Relaxed structures from a DFT study of AlHBr adsorbed on Al-terminated Al3Ti(110)

They can include metastable forms and reference structures, such as a clean host or a free molecule. Learned potentials proposed many of the starting structures, and made any amorphous part.

A slab (Al67BrHTi18), relaxed in rev-vdW-DF2 with the first 48 atoms held:
87
Lattice="10.842 0 0 -2.7105 12.9145 0 0 0 25" pbc="T T F"
Al 1.355 2.152 6
Al 4.066 2.152 6
Al 6.776 2.152 6
Al 9.487 2.152 6
Al -1.355 6.457 6
Al 1.355 6.457 6
Al 4.066 6.457 6
Al 6.776 6.457 6
Al -1.355 10.762 6
Al 1.355 10.762 6
Al 4.066 10.762 6
Al 6.776 10.762 6
Al 0 0 7.355
Ti 2.711 0 7.355
Al 5.421 0 7.355
Ti 8.132 0 7.355
Ti 0 4.305 7.355
Al 2.71 4.305 7.355
Ti 5.421 4.305 7.355
Al 8.132 4.305 7.355
Al 0 8.61 7.355
Ti 2.711 8.61 7.355
Al 5.421 8.61 7.355
Ti 8.131 8.61 7.355
Al 1.355 2.152 8.71
Al 4.066 2.152 8.71
Al 6.776 2.152 8.71
Al 9.487 2.152 8.71
Al -1.355 6.457 8.71
Al 1.355 6.457 8.71
Al 4.066 6.457 8.71
Al 6.776 6.457 8.71
Al -1.355 10.762 8.71
Al 1.355 10.762 8.71
Al 4.066 10.762 8.71
Al 6.776 10.762 8.71
Ti 0 0 10.066
Al 2.711 0 10.066
Ti 5.421 0 10.066
Al 8.132 0 10.066
Al 0 4.305 10.066
Ti 2.71 4.305 10.066
Al 5.421 4.305 10.066
Ti 8.132 4.305 10.066
Ti 0 8.61 10.066
Al 2.711 8.61 10.066
Ti 5.421 8.61 10.066
Al 8.131 8.61 10.066
Al 1.355 2.153 11.409
Al 4.063 2.155 11.409
Al 6.774 2.153 11.408
Al 9.485 2.153 11.411
Al -1.353 6.447 11.387
Al 1.359 6.454 11.409
Al 4.071 6.458 11.409
Al 6.777 6.458 11.408
Al -1.349 10.756 11.395
Al 1.357 10.765 11.405
Al 4.065 10.766 11.387
Al 6.782 10.76 11.427
Ti 8.116 0.002 12.782
Ti 0.006 4.303 12.785
Ti 5.423 4.31 12.788
Ti 2.719 8.614 12.782
Ti 8.153 8.599 12.758
Ti -0.006 12.913 12.78
Al 0.028 8.598 12.915
Al 5.423 8.66 12.928
Al 5.408 0.016 12.957
Al 2.715 4.306 12.971
Al 8.139 4.308 12.982
Al 8.122 12.905 12.998
Al -1.313 6.445 14.024
Al 6.762 6.45 14.044
Al -1.33 10.768 14.02
Al 4.014 10.777 14.029
Al 9.483 2.148 14.066
Al 1.35 2.154 14.062
Al 4.062 2.154 14.066
Al 6.779 2.151 14.062
Al 1.373 6.463 14.067
Al 4.072 6.472 14.062
Al 1.345 10.757 14.059
Al 6.695 10.848 14.19
Al 7.902 8.806 15.347
H 6.785 10.148 15.803
Br 8.674 8.158 17.416

A slab (Al67BrHTi18), relaxed in rev-vdW-DF2 with the first 48 atoms held:
87
Lattice="10.842 0 0 -2.7105 12.9145 0 0 0 25" pbc="T T F"
Al 1.355 2.152 6
Al 4.066 2.152 6
Al 6.776 2.152 6
Al 9.487 2.152 6
Al -1.355 6.457 6
Al 1.355 6.457 6
Al 4.066 6.457 6
Al 6.776 6.457 6
Al -1.355 10.762 6
Al 1.355 10.762 6
Al 4.066 10.762 6
Al 6.776 10.762 6
Al 0 0 7.355
Ti 2.711 0 7.355
Al 5.421 0 7.355
Ti 8.132 0 7.355
Ti 0 4.305 7.355
Al 2.71 4.305 7.355
Ti 5.421 4.305 7.355
Al 8.132 4.305 7.355
Al 0 8.61 7.355
Ti 2.711 8.61 7.355
Al 5.421 8.61 7.355
Ti 8.131 8.61 7.355
Al 1.355 2.152 8.71
Al 4.066 2.152 8.71
Al 6.776 2.152 8.71
Al 9.487 2.152 8.71
Al -1.355 6.457 8.71
Al 1.355 6.457 8.71
Al 4.066 6.457 8.71
Al 6.776 6.457 8.71
Al -1.355 10.762 8.71
Al 1.355 10.762 8.71
Al 4.066 10.762 8.71
Al 6.776 10.762 8.71
Ti 0 0 10.066
Al 2.711 0 10.066
Ti 5.421 0 10.066
Al 8.132 0 10.066
Al 0 4.305 10.066
Ti 2.71 4.305 10.066
Al 5.421 4.305 10.066
Ti 8.132 4.305 10.066
Ti 0 8.61 10.066
Al 2.711 8.61 10.066
Ti 5.421 8.61 10.066
Al 8.131 8.61 10.066
Al 9.493 2.147 11.395
Al 1.358 2.155 11.405
Al 4.066 2.157 11.387
Al 6.782 2.15 11.427
Al -1.355 6.459 11.409
Al 1.352 6.46 11.409
Al 4.063 6.458 11.408
Al 6.774 6.457 11.411
Al -1.352 10.759 11.409
Al 1.36 10.763 11.409
Al 4.067 10.763 11.408
Al 6.779 10.752 11.387
Ti 2.72 0.004 12.782
Ti -0.006 4.304 12.78
Ti 5.406 4.307 12.782
Ti 2.713 8.615 12.788
Ti 8.138 8.608 12.785
Ti 5.444 12.905 12.758
Al 5.424 0.05 12.927
Al -2.682 12.903 12.915
Al 2.697 4.321 12.957
Al 8.123 4.296 12.998
Al 0.005 8.61 12.972
Al 5.428 8.613 12.982
Al 4.015 2.167 14.029
Al 9.513 2.159 14.019
Al 4.053 10.755 14.045
Al 6.819 10.75 14.024
Al 1.346 2.147 14.059
Al 1.352 6.458 14.066
Al 4.069 6.455 14.062
Al 6.773 6.453 14.066
Al 9.482 6.459 14.062
Al -1.337 10.768 14.067
Al 1.362 10.777 14.062
Al 6.696 2.238 14.191
Al 7.905 0.196 15.347
H 6.787 1.536 15.803
Br 5.978 12.466 17.413

A slab (Al67BrHTi18), relaxed in rev-vdW-DF2 with the first 48 atoms held:
87
Lattice="10.842 0 0 -2.7105 12.9145 0 0 0 25" pbc="T T F"
Al 1.355 2.152 6
Al 4.066 2.152 6
Al 6.776 2.152 6
Al 9.487 2.152 6
Al -1.355 6.457 6
Al 1.355 6.457 6
Al 4.066 6.457 6
Al 6.776 6.457 6
Al -1.355 10.762 6
Al 1.355 10.762 6
Al 4.066 10.762 6
Al 6.776 10.762 6
Al 0 0 7.355
Ti 2.711 0 7.355
Al 5.421 0 7.355
Ti 8.132 0 7.355
Ti 0 4.305 7.355
Al 2.71 4.305 7.355
Ti 5.421 4.305 7.355
Al 8.132 4.305 7.355
Al 0 8.61 7.355
Ti 2.711 8.61 7.355
Al 5.421 8.61 7.355
Ti 8.131 8.61 7.355
Al 1.355 2.152 8.71
Al 4.066 2.152 8.71
Al 6.776 2.152 8.71
Al 9.487 2.152 8.71
Al -1.355 6.457 8.71
Al 1.355 6.457 8.71
Al 4.066 6.457 8.71
Al 6.776 6.457 8.71
Al -1.355 10.762 8.71
Al 1.355 10.762 8.71
Al 4.066 10.762 8.71
Al 6.776 10.762 8.71
Ti 0 0 10.066
Al 2.711 0 10.066
Ti 5.421 0 10.066
Al 8.132 0 10.066
Al 0 4.305 10.066
Ti 2.71 4.305 10.066
Al 5.421 4.305 10.066
Ti 8.132 4.305 10.066
Ti 0 8.61 10.066
Al 2.711 8.61 10.066
Ti 5.421 8.61 10.066
Al 8.131 8.61 10.066
Al 9.488 2.148 11.408
Al 1.354 2.153 11.406
Al 4.067 2.154 11.41
Al 6.777 2.152 11.409
Al 1.351 6.462 11.394
Al 4.061 6.457 11.415
Al 6.775 6.456 11.384
Al 9.485 6.455 11.407
Al -1.359 10.763 11.409
Al 1.356 10.77 11.383
Al 4.06 10.758 11.418
Al 6.769 10.761 11.41
Ti 2.701 0.009 12.782
Ti 0 4.302 12.776
Ti 5.43 4.311 12.779
Ti 2.691 8.601 12.781
Ti 8.125 8.607 12.78
Ti 5.414 12.905 12.793
Al -0.028 8.622 12.926
Al 5.419 8.575 12.925
Al 10.833 0 12.971
Al 2.723 4.328 12.985
Al 8.139 4.288 12.959
Al 2.706 12.912 12.979
Al 1.304 6.421 14.015
Al 6.808 6.443 14.024
Al 1.297 10.81 14.011
Al 1.356 2.156 14.057
Al 4.069 2.164 14.063
Al 6.767 2.155 14.064
Al 9.483 2.15 14.065
Al 9.479 6.46 14.063
Al 4.064 10.741 14.064
Al 6.763 10.746 14.064
Al -1.382 10.757 14.065
Al 4.114 6.437 14.158
Al 2.461 8.558 15.432
Br 4.084 7.043 16.662
H 1.567 9.074 16.661

A slab (Al67BrHTi18), relaxed in rev-vdW-DF2 with the first 48 atoms held:
87
Lattice="10.842 0 0 -2.7105 12.9145 0 0 0 25" pbc="T T F"
Al 1.355 2.152 6
Al 4.066 2.152 6
Al 6.776 2.152 6
Al 9.487 2.152 6
Al -1.355 6.457 6
Al 1.355 6.457 6
Al 4.066 6.457 6
Al 6.776 6.457 6
Al -1.355 10.762 6
Al 1.355 10.762 6
Al 4.066 10.762 6
Al 6.776 10.762 6
Al 0 0 7.355
Ti 2.711 0 7.355
Al 5.421 0 7.355
Ti 8.132 0 7.355
Ti 0 4.305 7.355
Al 2.71 4.305 7.355
Ti 5.421 4.305 7.355
Al 8.132 4.305 7.355
Al 0 8.61 7.355
Ti 2.711 8.61 7.355
Al 5.421 8.61 7.355
Ti 8.131 8.61 7.355
Al 1.355 2.152 8.71
Al 4.066 2.152 8.71
Al 6.776 2.152 8.71
Al 9.487 2.152 8.71
Al -1.355 6.457 8.71
Al 1.355 6.457 8.71
Al 4.066 6.457 8.71
Al 6.776 6.457 8.71
Al -1.355 10.762 8.71
Al 1.355 10.762 8.71
Al 4.066 10.762 8.71
Al 6.776 10.762 8.71
Ti 0 0 10.066
Al 2.711 0 10.066
Ti 5.421 0 10.066
Al 8.132 0 10.066
Al 0 4.305 10.066
Ti 2.71 4.305 10.066
Al 5.421 4.305 10.066
Ti 8.132 4.305 10.066
Ti 0 8.61 10.066
Al 2.711 8.61 10.066
Ti 5.421 8.61 10.066
Al 8.131 8.61 10.066
Al 1.354 2.151 11.407
Al 4.062 2.157 11.394
Al 6.771 2.152 11.416
Al 9.486 2.151 11.384
Al 1.352 6.458 11.408
Al 4.067 6.465 11.383
Al 6.771 6.454 11.418
Al 9.48 6.456 11.41
Al -1.354 10.758 11.408
Al 1.355 10.763 11.406
Al 4.067 10.764 11.41
Al 6.777 10.762 11.409
Ti 8.142 0.007 12.779
Ti -0.006 4.302 12.78
Ti 5.401 4.295 12.781
Ti 2.703 8.618 12.783
Ti 8.126 8.601 12.793
Ti 0.001 12.912 12.776
Al 2.683 4.317 12.925
Al 8.13 4.27 12.926
Al 5.434 0.023 12.985
Al -0.008 8.61 12.971
Al 5.418 8.608 12.979
Al -2.702 12.897 12.959
Al 4.016 2.116 14.014
Al 9.521 2.138 14.024
Al 4.008 6.505 14.011
Al 1.349 2.155 14.062
Al 6.775 6.436 14.064
Al 9.474 6.441 14.065
Al 1.329 6.452 14.065
Al -1.358 10.76 14.065
Al 1.357 10.765 14.057
Al 4.071 10.773 14.064
Al 6.769 10.765 14.064
Al 6.826 2.133 14.159
Al 5.167 4.252 15.432
Br 6.79 2.735 16.662
H 4.271 4.768 16.658

A slab (Al67BrHTi18), relaxed in rev-vdW-DF2 with the first 48 atoms held:
87
Lattice="10.842 0 0 -2.7105 12.9145 0 0 0 25" pbc="T T F"
Al 1.355 2.152 6
Al 4.066 2.152 6
Al 6.776 2.152 6
Al 9.487 2.152 6
Al -1.355 6.457 6
Al 1.355 6.457 6
Al 4.066 6.457 6
Al 6.776 6.457 6
Al -1.355 10.762 6
Al 1.355 10.762 6
Al 4.066 10.762 6
Al 6.776 10.762 6
Al 0 0 7.355
Ti 2.711 0 7.355
Al 5.421 0 7.355
Ti 8.132 0 7.355
Ti 0 4.305 7.355
Al 2.71 4.305 7.355
Ti 5.421 4.305 7.355
Al 8.132 4.305 7.355
Al 0 8.61 7.355
Ti 2.711 8.61 7.355
Al 5.421 8.61 7.355
Ti 8.131 8.61 7.355
Al 1.355 2.152 8.71
Al 4.066 2.152 8.71
Al 6.776 2.152 8.71
Al 9.487 2.152 8.71
Al -1.355 6.457 8.71
Al 1.355 6.457 8.71
Al 4.066 6.457 8.71
Al 6.776 6.457 8.71
Al -1.355 10.762 8.71
Al 1.355 10.762 8.71
Al 4.066 10.762 8.71
Al 6.776 10.762 8.71
Ti 0 0 10.066
Al 2.711 0 10.066
Ti 5.421 0 10.066
Al 8.132 0 10.066
Al 0 4.305 10.066
Ti 2.71 4.305 10.066
Al 5.421 4.305 10.066
Ti 8.132 4.305 10.066
Ti 0 8.61 10.066
Al 2.711 8.61 10.066
Ti 5.421 8.61 10.066
Al 8.131 8.61 10.066
Al 4.072 2.147 11.394
Al 1.361 2.151 11.427
Al 6.779 2.156 11.405
Al 9.486 2.157 11.387
Al 1.353 6.458 11.411
Al 4.065 6.458 11.409
Al 6.773 6.46 11.409
Al 9.484 6.458 11.408
Al -1.354 10.763 11.408
Al 1.358 10.752 11.387
Al 4.069 10.759 11.409
Al 6.781 10.763 11.409
Ti 8.14 0.004 12.781
Ti -0.016 4.307 12.782
Ti 5.415 4.303 12.78
Ti 2.717 8.608 12.785
Ti 8.134 8.615 12.788
Ti 0.022 12.904 12.758
Al 0.002 0.05 12.927
Al 2.738 12.903 12.915
Al 2.701 4.295 12.998
Al 8.118 4.321 12.957
Al 0.007 8.613 12.982
Al 5.426 8.61 12.971
Al 4.092 2.158 14.019
Al 9.435 2.167 14.029
Al -1.37 10.755 14.046
Al 1.397 10.75 14.024
Al 6.766 2.147 14.059
Al -1.352 6.456 14.062
Al 1.352 6.453 14.066
Al 4.06 6.459 14.062
Al 6.773 6.458 14.066
Al 4.084 10.768 14.066
Al 6.783 10.777 14.062
Al 1.274 2.237 14.191
Al 2.486 0.196 15.347
H 1.367 1.535 15.806
Br 0.562 12.467 17.413
